Relaxed structures: CdAl4Sb4Se

A uniaxial stress strained CdAl4Sb4Se along [11-20]. Positive strain is tensile. Indices refer to the conventional cell of the ordered crystal (R3m). The atoms and the rest of the lattice relaxed, so that the only stress is the imposed one.

CdAl4Sb4Se (R3m), -2.4% uniaxial strain along [11-20], relaxed in HSE06 (VASP):
{"group": "Cm", "cell": {"a": 7.611, "b": 4.256, "c": 18.059, "beta": 98.64}, "sites": [["Al", "2a", 0.1037, 0.5, 0.8125], ["Al", "2a", 0.2032, 0, 0.6126], ["Al", "2a", 0.3026, 0.5, 0.4122], ["Al", "2a", 0.4021, 0, 0.2118], ["Cd", "2a", 0.0006, 0, 0.0066], ["Sb", "2a", 0.0545, 0, 0.1618], ["Sb", "2a", 0.2561, 0, 0.7625], ["Sb", "2a", 0.3554, 0.5, 0.5621], ["Sb", "2a", 0.4549, 0, 0.3618], ["Se", "2a", 0.1508, 0.5, 0.9476]]}

CdAl4Sb4Se (R3m), -2.4% uniaxial strain along [11-20], relaxed in PBEsol (VASP):
{"group": "Cm", "cell": {"a": 7.606, "b": 4.251, "c": 17.997, "beta": 98.7}, "sites": [["Al", "2a", 0.1039, 0.5, 0.8135], ["Al", "2a", 0.2031, 0, 0.6129], ["Al", "2a", 0.3023, 0.5, 0.4118], ["Al", "2a", 0.4016, 0, 0.2107], ["Cd", "2a", 0.0007, 0, 0.0061], ["Sb", "2a", 0.0541, 0, 0.1606], ["Sb", "2a", 0.2564, 0, 0.7633], ["Sb", "2a", 0.3554, 0.5, 0.5621], ["Sb", "2a", 0.4546, 0, 0.3611], ["Se", "2a", 0.1516, 0.5, 0.9493]]}

CdAl4Sb4Se (R3m), -2.4% uniaxial strain along [11-20], relaxed in r2SCAN (VASP):
{"group": "Cm", "cell": {"a": 7.624, "b": 4.263, "c": 18.076, "beta": 98.66}, "sites": [["Al", "2a", 0.1038, 0.5, 0.8129], ["Al", "2a", 0.2033, 0, 0.6128], ["Al", "2a", 0.3026, 0.5, 0.4121], ["Al", "2a", 0.4021, 0, 0.2114], ["Cd", "2a", 0.0004, 0, 0.0067], ["Sb", "2a", 0.0545, 0, 0.1614], ["Sb", "2a", 0.2562, 0, 0.7628], ["Sb", "2a", 0.3555, 0.5, 0.5621], ["Sb", "2a", 0.4548, 0, 0.3615], ["Se", "2a", 0.1507, 0.5, 0.9477]]}

CdAl4Sb4Se (R3m), -1.2% uniaxial strain along [11-20], relaxed in HSE06 (VASP):
{"group": "Cm", "cell": {"a": 7.581, "b": 4.308, "c": 18.005, "beta": 98.35}, "sites": [["Al", "2a", 0.1039, 0.5, 0.8124], ["Al", "2a", 0.2037, 0, 0.6124], ["Al", "2a", 0.3033, 0.5, 0.412], ["Al", "2a", 0.403, 0, 0.2115], ["Cd", "2a", 0.0013, 0, 0.0063], ["Sb", "2a", 0.0542, 0, 0.1619], ["Sb", "2a", 0.2552, 0, 0.7628], ["Sb", "2a", 0.3548, 0.5, 0.5623], ["Sb", "2a", 0.4545, 0, 0.3619], ["Se", "2a", 0.15, 0.5, 0.9478]]}

CdAl4Sb4Se (R3m), -1.2% uniaxial strain along [11-20], relaxed in PBEsol (VASP):
{"group": "Cm", "cell": {"a": 7.575, "b": 4.303, "c": 17.941, "beta": 98.4}, "sites": [["Al", "2a", 0.1042, 0.5, 0.8134], ["Al", "2a", 0.2037, 0, 0.6128], ["Al", "2a", 0.3031, 0.5, 0.4116], ["Al", "2a", 0.4026, 0, 0.2105], ["Cd", "2a", 0.0011, 0, 0.0058], ["Sb", "2a", 0.0539, 0, 0.1608], ["Sb", "2a", 0.2555, 0, 0.7635], ["Sb", "2a", 0.3548, 0.5, 0.5623], ["Sb", "2a", 0.4543, 0, 0.3613], ["Se", "2a", 0.1506, 0.5, 0.9495]]}

CdAl4Sb4Se (R3m), -1.2% uniaxial strain along [11-20], relaxed in r2SCAN (VASP):
{"group": "Cm", "cell": {"a": 7.594, "b": 4.315, "c": 18.022, "beta": 98.37}, "sites": [["Al", "2a", 0.0972, 0.5, 0.7888], ["Al", "2a", 0.1967, 0, 0.5881], ["Al", "2a", 0.2963, 0.5, 0.3874], ["Al", "2a", 0.396, 0, 0.1872], ["Cd", "2a", 0.4987, 0.5, 0.9936], ["Sb", "2a", 0.0456, 0.5, 0.6383], ["Sb", "2a", 0.1452, 0, 0.4377], ["Sb", "2a", 0.2447, 0.5, 0.237], ["Sb", "2a", 0.4458, 0.5, 0.8384], ["Se", "2a", 0.35, 0, 0.0521]]}

CdAl4Sb4Se (R3m), +1.2% uniaxial strain along [11-20], relaxed in HSE06 (VASP):
{"group": "Cm", "cell": {"a": 7.523, "b": 4.413, "c": 17.899, "beta": 97.76}, "sites": [["Al", "2a", 0.1043, 0.5, 0.8121], ["Al", "2a", 0.2045, 0, 0.6121], ["Al", "2a", 0.3046, 0.5, 0.4116], ["Al", "2a", 0.4046, 0, 0.2111], ["Cd", "2a", 0.0025, 0, 0.0058], ["Sb", "2a", 0.0539, 0, 0.1623], ["Sb", "2a", 0.2535, 0, 0.7632], ["Sb", "2a", 0.3536, 0.5, 0.5627], ["Sb", "2a", 0.4537, 0, 0.3623], ["Se", "2a", 0.1485, 0.5, 0.9482]]}

CdAl4Sb4Se (R3m), +1.2% uniaxial strain along [11-20], relaxed in PBEsol (VASP):
{"group": "Cm", "cell": {"a": 7.512, "b": 4.408, "c": 17.827, "beta": 97.75}, "sites": [["Al", "2a", 0.0957, 0.5, 0.79], ["Al", "2a", 0.1955, 0, 0.5888], ["Al", "2a", 0.2952, 0.5, 0.3876], ["Al", "2a", 0.3953, 0, 0.1869], ["Cd", "2a", 0.4977, 0.5, 0.9948], ["Sb", "2a", 0.0466, 0.5, 0.6384], ["Sb", "2a", 0.1464, 0, 0.4373], ["Sb", "2a", 0.2463, 0.5, 0.236], ["Sb", "2a", 0.4466, 0.5, 0.8389], ["Se", "2a", 0.351, 0, 0.05]]}

CdAl4Sb4Se (R3m), +1.2% uniaxial strain along [11-20], relaxed in r2SCAN (VASP):
{"group": "Cm", "cell": {"a": 7.534, "b": 4.42, "c": 17.914, "beta": 97.75}, "sites": [["Al", "2a", 0.1044, 0.5, 0.8125], ["Al", "2a", 0.2046, 0, 0.6123], ["Al", "2a", 0.3046, 0.5, 0.4115], ["Al", "2a", 0.4045, 0, 0.2107], ["Cd", "2a", 0.0027, 0, 0.0058], ["Sb", "2a", 0.0537, 0, 0.1619], ["Sb", "2a", 0.2535, 0, 0.7635], ["Sb", "2a", 0.3535, 0.5, 0.5627], ["Sb", "2a", 0.4536, 0, 0.362], ["Se", "2a", 0.1487, 0.5, 0.9484]]}

CdAl4Sb4Se (R3m), +2.4% uniaxial strain along [11-20], relaxed in HSE06 (VASP):
{"group": "Cm", "cell": {"a": 7.493, "b": 4.465, "c": 17.844, "beta": 97.44}, "sites": [["Al", "2a", 0.1045, 0.5, 0.812], ["Al", "2a", 0.205, 0, 0.612], ["Al", "2a", 0.3053, 0.5, 0.4114], ["Al", "2a", 0.4055, 0, 0.2109], ["Cd", "2a", 0.003, 0, 0.0055], ["Sb", "2a", 0.0537, 0, 0.1624], ["Sb", "2a", 0.2527, 0, 0.7634], ["Sb", "2a", 0.353, 0.5, 0.5629], ["Sb", "2a", 0.4533, 0, 0.3624], ["Se", "2a", 0.1477, 0.5, 0.9484]]}

CdAl4Sb4Se (R3m), +2.4% uniaxial strain along [11-20], relaxed in PBEsol (VASP):
{"group": "Cm", "cell": {"a": 7.479, "b": 4.46, "c": 17.769, "beta": 97.41}, "sites": [["Al", "2a", 0.1049, 0.5, 0.813], ["Al", "2a", 0.2052, 0, 0.6123], ["Al", "2a", 0.3053, 0.5, 0.411], ["Al", "2a", 0.4051, 0, 0.2098], ["Cd", "2a", 0.003, 0, 0.0049], ["Sb", "2a", 0.0531, 0, 0.1613], ["Sb", "2a", 0.2528, 0, 0.7642], ["Sb", "2a", 0.353, 0.5, 0.5629], ["Sb", "2a", 0.453, 0, 0.3618], ["Se", "2a", 0.1483, 0.5, 0.9502]]}

CdAl4Sb4Se (R3m), +2.4% uniaxial strain along [11-20], relaxed in r2SCAN (VASP):
{"group": "Cm", "cell": {"a": 7.503, "b": 4.472, "c": 17.859, "beta": 97.42}, "sites": [["Al", "2a", 0.1046, 0.5, 0.8124], ["Al", "2a", 0.205, 0, 0.6121], ["Al", "2a", 0.3053, 0.5, 0.4113], ["Al", "2a", 0.4053, 0, 0.2105], ["Cd", "2a", 0.0034, 0, 0.0056], ["Sb", "2a", 0.0535, 0, 0.1621], ["Sb", "2a", 0.2527, 0, 0.7637], ["Sb", "2a", 0.3529, 0.5, 0.5629], ["Sb", "2a", 0.4532, 0, 0.3622], ["Se", "2a", 0.148, 0.5, 0.9486]]}

CdAl4Sb4Se (R3m), +2.4% uniaxial strain along [11-20], other dimensions held, relaxed in HSE06 (VASP):
{"group": "Cm", "cell": {"a": 7.553, "b": 4.465, "c": 17.952, "beta": 98.06}, "sites": [["Al", "2a", 0.0957, 0.5, 0.789], ["Al", "2a", 0.1951, 0, 0.5885], ["Al", "2a", 0.2949, 0.5, 0.388], ["Al", "2a", 0.3949, 0, 0.188], ["Cd", "2a", 0.4963, 0.5, 0.9944], ["Sb", "2a", 0.047, 0.5, 0.6375], ["Sb", "2a", 0.1468, 0, 0.4371], ["Sb", "2a", 0.2466, 0.5, 0.2366], ["Sb", "2a", 0.4474, 0.5, 0.8376], ["Se", "2a", 0.3514, 0, 0.0519]]}

CdAl4Sb4Se (R3m), +2.4% uniaxial strain along [11-20], other dimensions held, relaxed in PBEsol (VASP):
{"group": "Cm", "cell": {"a": 7.544, "b": 4.46, "c": 17.884, "beta": 98.08}, "sites": [["Al", "2a", 0.0959, 0.5, 0.7901], ["Al", "2a", 0.1951, 0, 0.5889], ["Al", "2a", 0.2947, 0.5, 0.3877], ["Al", "2a", 0.3947, 0, 0.187], ["Cd", "2a", 0.4965, 0.5, 0.995], ["Sb", "2a", 0.0473, 0.5, 0.6382], ["Sb", "2a", 0.1469, 0, 0.4371], ["Sb", "2a", 0.2466, 0.5, 0.2358], ["Sb", "2a", 0.4478, 0.5, 0.8387], ["Se", "2a", 0.3509, 0, 0.05]]}

CdAl4Sb4Se (R3m), +2.4% uniaxial strain along [11-20], other dimensions held, relaxed in r2SCAN (VASP):
{"group": "Cm", "cell": {"a": 7.564, "b": 4.472, "c": 17.969, "beta": 98.07}, "sites": [["Al", "2a", 0.096, 0.5, 0.7894], ["Al", "2a", 0.1952, 0, 0.5886], ["Al", "2a", 0.2949, 0.5, 0.3878], ["Al", "2a", 0.3948, 0, 0.1875], ["Cd", "2a", 0.496, 0.5, 0.9944], ["Sb", "2a", 0.0472, 0.5, 0.6378], ["Sb", "2a", 0.1469, 0, 0.4371], ["Sb", "2a", 0.2466, 0.5, 0.2363], ["Sb", "2a", 0.4477, 0.5, 0.8379], ["Se", "2a", 0.3511, 0, 0.0516]]}
